Relaxed crystal structures

Cr2MoTe6 (P3m1), relaxed in r2SCAN:
{"group": "P3m1", "cell": {"a": 3.616, "c": 22.049}, "sites": [["Mo", "1b", "1/3", "2/3", 0], ["Te", "1a", 0, 0, 0.0803], ["Te", "1a", 0, 0, 0.9196], ["Te", "1c", "2/3", "1/3", 0.2558], ["Cr", "1a", 0, 0, 0.3339], ["Te", "1b", "1/3", "2/3", 0.4122], ["Te", "1c", "2/3", "1/3", 0.5903], ["Cr", "1a", 0, 0, 0.6685], ["Te", "1b", "1/3", "2/3", 0.7467]]}
